Relaxed surfaces of Rh2S3 (R-3)

Miller indices refer to the conventional cell with roughly a = 6.0 Å, c = 16.2 Å. A slab's termination, or an adsorbate's site, needn't be the most stable one. Unless it was free, the lattice is the bulk crystal's, which may come from another functional.

A (11-26) slab (24 Rh and 36 S atoms), relaxed in r2SCAN:
60
Lattice="8.8784 0 0 -4.1295 9.6404 0 0 0 25.1341" pbc="T T F"
S 0.023 5.701 7.133
S 1.132 2.584 7.254
S -1.663 8.696 7.259
Rh 3.139 1.38 7.386
S 2.826 6.955 7.568
S 4.117 3.486 7.739
Rh 2.115 4.704 7.727
Rh 0.693 7.907 7.724
S 5.329 0.537 7.77
Rh 4.889 7.798 7.873
S 4.56 9.557 9.197
Rh -0.872 5.38 9.334
S 5.892 6.421 9.303
S 7.279 3.055 9.359
Rh 0.701 2.147 9.547
Rh 5.005 2.16 9.533
S 2.819 1.253 9.589
Rh -2.038 8.676 9.666
S 1.241 4.436 9.78
S -0.002 7.494 9.796
S 4.731 3.827 11.246
S 5.929 0.809 11.293
S 3.159 6.999 11.379
Rh 3.831 9.269 11.379
Rh 0.945 6.119 11.558
Rh 5.367 6.101 11.576
Rh 6.886 2.942 11.724
S -1.297 5.205 11.704
S 0.05 1.758 11.826
S -2.875 8.395 11.847
S 1.808 4.743 13.308
S 0.604 7.746 13.287
S 3.156 1.296 13.43
Rh 3.851 3.559 13.41
Rh 0.914 0.382 13.576
Rh 5.369 0.4 13.558
S 4.807 5.692 13.841
Rh 2.776 6.873 13.755
S 3.449 9.142 13.755
S 6.006 2.673 13.888
S -2.269 8.647 15.338
S 0.617 2.064 15.354
S -0.961 5.248 15.545
Rh -0.233 7.465 15.468
Rh 5.732 4.341 15.602
Rh 1.158 4.353 15.587
S 4.845 0.08 15.831
Rh 2.73 1.12 15.8
S 3.457 3.445 15.775
S 2.047 6.584 15.938
Rh 1.718 8.343 17.261
Rh -0.257 1.797 17.407
S 6.62 3.015 17.395
S 5.408 5.964 17.365
Rh -2.964 8.234 17.411
S 3.781 9.186 17.566
Rh -1.281 5.12 17.748
S 0.726 3.917 17.88
S -0.608 7.445 17.875
S 1.835 0.799 18.001

A (0001) slab (24 Rh and 36 S atoms), relaxed in r2SCAN with the first 22 atoms held:
60
Lattice="6.055 0 0 0 10.4876 0 0 0 30.7557" pbc="T T F"
Rh 0 3.496 12.642
Rh 3.028 8.74 12.642
S 0.873 1.85 14.154
S 4.193 3.562 14.154
S 0.989 5.075 14.154
S 3.901 7.094 14.154
S 1.166 8.806 14.154
S 4.016 10.319 14.154
Rh 3.028 1.748 15.127
Rh 0 6.992 15.127
Rh 0 0 15.378
Rh 3.028 5.244 15.378
Rh 0 3.496 15.629
Rh 3.028 8.74 15.629
S 2.039 0.169 16.602
S 4.889 1.681 16.602
S 2.154 3.394 16.602
S 5.066 5.413 16.602
S 1.862 6.925 16.602
S 5.182 8.637 16.602
Rh 3.028 1.748 18.114
Rh 0 6.992 18.114
Rh 5.787 0.004 7.68
S 3.759 0.07 8.441
S 0.938 1.686 8.537
S 3.804 3.474 8.708
S 0.977 5.371 8.698
S 0.844 8.783 8.653
S 3.971 6.981 8.769
Rh 5.96 3.477 9.705
Rh 3.01 8.87 9.819
Rh 2.966 1.611 10.026
Rh 2.935 5.258 10.028
Rh 5.959 7.039 10.027
Rh 0.304 0.016 10.284
S 5.054 1.808 11.114
S 1.85 3.451 11.121
S 5.089 5.14 11.133
S 4.916 8.812 11.131
S 2.02 7.146 11.16
S 2.061 0.147 11.646
S 3.994 10.341 19.11
S 1.139 1.675 19.625
S 4.035 3.341 19.596
S 0.966 5.348 19.623
S 4.205 7.036 19.634
S 1.001 8.68 19.642
Rh 5.751 10.471 20.471
Rh 0.096 3.449 20.729
Rh 3.12 5.229 20.727
Rh 3.089 8.877 20.73
Rh 3.045 1.617 20.936
Rh 0.095 7.01 21.051
S 2.084 3.507 21.986
S 2.251 7.014 22.047
S 5.211 1.705 22.102
S 5.079 5.116 22.058
S 5.117 8.801 22.219
S 2.296 10.418 22.315
Rh 0.268 10.483 23.076

A (10-14) slab (16 Rh and 24 S atoms), relaxed in r2SCAN:
40
Lattice="6.055 0 0 0 8.8784 0 0 0 26.4995" pbc="T T F"
S 5.109 5.084 7.41
S 0.633 1.163 7.675
S 3.453 2.452 7.816
Rh 5.594 2.961 8.228
S 2.112 6.921 8.432
Rh 2.635 0.478 8.482
Rh 3.2 4.545 8.607
Rh 0.009 6.211 9.296
S 1.056 4.125 9.548
S 4.886 8.318 9.533
S 4.192 5.355 10.491
S 2.021 0.633 10.614
Rh 3.03 7.39 10.673
S 0.899 6.694 11.439
Rh 6.034 8.874 11.579
Rh 0.049 4.471 11.687
S 5.185 2.233 11.796
Rh 3.026 1.553 12.506
S 3.999 8.25 12.63
S 1.874 3.569 12.901
S 1.154 0.561 13.599
S 5.083 4.758 13.87
Rh 0.001 2.576 13.994
S 3.897 1.897 14.704
Rh 2.979 8.537 14.813
Rh 3.049 4.133 14.92
S 2.128 6.314 15.06
Rh 6.053 5.618 15.827
S 1.007 3.497 15.886
S 4.891 7.653 16.008
S 1.971 0.005 16.951
S 4.196 4.69 16.967
Rh 3.019 6.797 17.203
Rh 5.883 8.463 17.893
Rh 0.392 3.652 18.018
S 0.916 6.087 18.067
Rh 3.488 1.168 18.271
S 5.63 1.678 18.683
S 2.394 2.967 18.825
S 3.974 7.924 19.089

A (01-15) slab (16 Rh and 24 S atoms), relaxed in r2SCAN with the first 16 atoms held:
40
Lattice="6.055 0 0 3.0275 10.3113 0 0 0 24.852" pbc="T T F"
S 1.862 3.497 10.243
S 3.901 8.208 10.861
S 5.066 2.215 11.045
Rh 6.055 0.074 11.238
Rh 6.055 4.356 11.489
Rh 6.055 8.638 11.74
S 7.044 6.497 11.933
S 2.154 0.503 12.117
S 4.193 5.215 12.735
Rh 3.028 7.289 12.88
S 7.917 9.363 13.025
S 6.928 3.763 13.644
S 5.066 8.081 13.828
Rh 6.055 5.941 14.02
Rh 6.055 10.222 14.272
Rh 3.028 4.193 14.523
S 7.002 4.155 7.232
S 2.551 6.785 7.853
S 5.361 8.048 7.864
S 3.8 2.442 8.088
Rh 6.477 6.232 8.179
Rh 2.831 4.613 8.493
Rh 3.382 8.67 8.734
Rh 5.928 2.895 8.979
S 1.007 0.692 9.145
S 5.008 4.98 9.427
S 7.224 9.671 9.892
Rh 3.032 1.476 10.12
S 3.941 2.036 14.77
S 2.155 6.366 14.821
S 1.12 0.761 15.57
Rh 5.97 2.772 15.61
S 4.978 4.988 15.887
S 6.825 9.642 16.467
S 1.983 3.661 16.688
Rh 3.016 1.497 16.771
Rh 3.111 5.937 16.754
Rh 8.963 9.961 17.094
S 3.554 7.92 17.506
S 5.163 1.867 17.682
